Relaxed structures: Fm-3m PbF2(110) on Fddd Ag2SeO4(011)

2 cells of PbF2(110) on 1 of Ag2SeO4(011), with [001] along [100]; the film is strained by +1.1% and −0.5% in the plane and −0.2% along its normal. The learned potential PET-MAD placed the film on the substrate, for up to three pairs of terminations. DFT then relaxed up to 6 Å on each side of the interface, with the rest of the substrate held and the rest of the film rigid, and the same atoms of each slab alone.

The interface (24 Ag, 36 F, 48 O, 18 Pb and 12 Se atoms), relaxed in r2SCAN+rVV10:
138
Lattice="5.9573 0 0 0 8.2914 0 0 0 56" pbc="T T F"
O 0.469 3.708 7.266
O 0.989 7.856 7.265
Ag 2.938 0.35 7.776
Ag 4.484 4.503 7.782
O 4.939 1.056 8.338
O 2.476 5.207 8.327
Se 1.495 3.872 8.539
Se 5.93 8.019 8.546
O 2.473 2.545 8.694
O 4.957 6.689 8.713
O 0.647 4.029 9.966
O 0.832 8.184 9.966
Ag 4.545 2.665 10.063
Ag 2.879 6.81 10.063
Ag 1.508 1.816 11.126
Ag 5.94 5.958 11.127
O 3.529 0.468 11.274
O 3.917 4.615 11.273
O 5.404 1.95 12.463
O 2.043 6.096 12.463
Se 4.468 0.583 12.638
Se 2.979 4.729 12.638
O 2.043 3.361 12.813
O 5.404 7.507 12.813
O 3.532 0.706 14.011
O 3.914 4.852 14.011
Ag 0 3.542 14.113
Ag 1.489 7.688 14.113
Ag 2.979 2.66 15.211
Ag 4.468 6.806 15.211
O 0.936 1.351 15.313
O 0.554 5.497 15.313
O 5.022 2.841 16.512
O 2.425 6.987 16.512
Se 0 1.474 16.687
Se 1.489 5.619 16.687
O 5.022 0.106 16.861
O 2.425 4.252 16.861
O 0.936 1.597 18.06
O 0.554 5.742 18.06
Ag 2.979 0.287 18.162
Ag 4.468 4.433 18.162
Ag 1.489 3.551 19.26
Ag 0 7.697 19.26
O 3.532 2.241 19.362
O 3.914 6.387 19.362
O 5.404 3.732 20.56
O 2.043 7.878 20.56
Se 4.468 2.364 20.735
Se 2.979 6.51 20.735
O 5.404 0.997 20.91
O 2.043 5.143 20.91
O 3.532 2.487 22.109
O 3.914 6.633 22.109
Ag 1.489 1.178 22.211
Ag 0 5.324 22.211
Ag 4.468 0.296 23.309
Ag 2.979 4.441 23.309
O 0.936 3.132 23.411
O 0.554 7.278 23.411
O 2.425 0.477 24.609
O 5.022 4.623 24.609
Se 0 3.255 24.784
Se 1.489 7.401 24.784
O 5.022 1.888 24.959
O 2.425 6.033 24.959
O 0.939 3.378 26.15
O 0.558 7.519 26.155
Ag 2.96 2.074 26.269
Ag 4.484 6.231 26.263
O 3.695 4.077 27.302
O 3.808 8.254 27.302
Ag 0.129 1.151 27.388
Ag 1.457 5.299 27.378
Se 4.441 4.078 28.785
Se 3.102 8.222 28.805
O 5.46 5.382 28.884
O 2.061 1.212 28.951
O 5.325 2.686 28.986
O 2.248 6.809 28.999
O 4.27 0.021 29.96
O 3.304 4.165 29.97
Ag 1.213 3.233 30.244
Ag 0.394 7.332 30.244
F 5.386 3.629 32.099
F 2.241 7.769 32.12
Pb 3.806 1.387 32.157
Pb 3.796 5.531 32.16
F 2.362 3.551 32.337
F 5.248 7.701 32.322
F 2.365 1.405 34.149
F 5.253 1.482 34.123
F 2.349 5.629 34.123
F 5.236 5.553 34.149
Pb 0.784 3.539 34.169
Pb 0.864 7.684 34.168
Pb 3.799 1.46 36.304
F 2.319 3.534 36.286
F 5.273 3.534 36.316
Pb 3.807 5.607 36.303
F 2.332 7.681 36.313
F 5.287 7.679 36.288
F 2.314 1.459 38.354
F 5.293 1.459 38.354
Pb 0.825 3.532 38.354
F 2.314 5.605 38.354
F 5.293 5.605 38.354
Pb 0.825 7.678 38.354
Pb 3.804 1.459 40.433
F 2.314 3.532 40.433
F 5.293 3.532 40.433
Pb 3.804 5.605 40.433
F 2.314 7.678 40.433
F 5.293 7.678 40.433
F 2.314 1.459 42.511
F 5.293 1.459 42.511
Pb 0.825 3.532 42.511
F 2.314 5.605 42.511
F 5.293 5.605 42.511
Pb 0.825 7.678 42.511
Pb 3.803 1.459 44.556
F 2.327 3.535 44.572
F 5.282 3.528 44.576
Pb 3.803 5.604 44.556
F 2.327 7.681 44.572
F 5.282 7.674 44.576
F 2.388 1.456 46.767
F 5.216 1.456 46.764
Pb 0.824 3.527 46.793
F 2.388 5.601 46.767
F 5.216 5.602 46.764
Pb 0.824 7.673 46.793
F 2.406 3.54 48.608
F 5.215 3.541 48.617
F 2.406 7.685 48.608
F 5.215 7.687 48.617
Pb 3.805 1.442 48.663
Pb 3.805 5.588 48.663

The strained slab of Fm-3m PbF2(110) alone (36 F and 18 Pb atoms), relaxed in r2SCAN+rVV10:
54
Lattice="5.9573 0 0 0 8.2914 0 0 0 30.24" pbc="T T F"
Pb 3.814 1.439 6.921
Pb 3.813 5.584 6.92
F 2.413 3.521 6.974
F 5.216 3.521 6.971
F 2.412 7.667 6.972
F 5.215 7.667 6.974
F 2.396 1.444 8.797
F 5.23 1.446 8.797
Pb 0.834 3.518 8.778
F 2.399 5.589 8.799
F 5.226 5.59 8.797
Pb 0.834 7.663 8.78
Pb 3.815 1.448 11.004
F 2.338 3.523 10.992
F 5.29 3.517 10.988
Pb 3.815 5.594 11.008
F 2.338 7.67 10.993
F 5.289 7.665 10.991
F 2.322 1.447 13.043
F 5.3 1.447 13.043
Pb 0.832 3.52 13.043
F 2.322 5.592 13.043
F 5.3 5.592 13.043
Pb 0.832 7.665 13.043
Pb 3.811 1.447 15.121
F 2.322 3.52 15.121
F 5.3 3.52 15.121
Pb 3.811 5.592 15.121
F 2.322 7.665 15.121
F 5.3 7.665 15.121
F 2.322 1.447 17.2
F 5.3 1.447 17.2
Pb 0.832 3.52 17.2
F 2.322 5.592 17.2
F 5.3 5.592 17.2
Pb 0.832 7.665 17.2
Pb 3.81 1.446 19.244
Pb 3.81 5.592 19.244
F 2.335 3.523 19.261
F 5.29 3.516 19.264
F 2.335 7.668 19.261
F 5.29 7.661 19.264
F 2.395 1.443 21.455
F 5.224 1.443 21.452
Pb 0.831 3.515 21.482
F 2.395 5.589 21.455
F 5.224 5.589 21.452
Pb 0.831 7.66 21.482
F 2.413 3.527 23.296
F 5.222 3.529 23.305
F 2.413 7.673 23.296
F 5.222 7.674 23.305
Pb 3.812 1.43 23.351
Pb 3.812 5.575 23.351
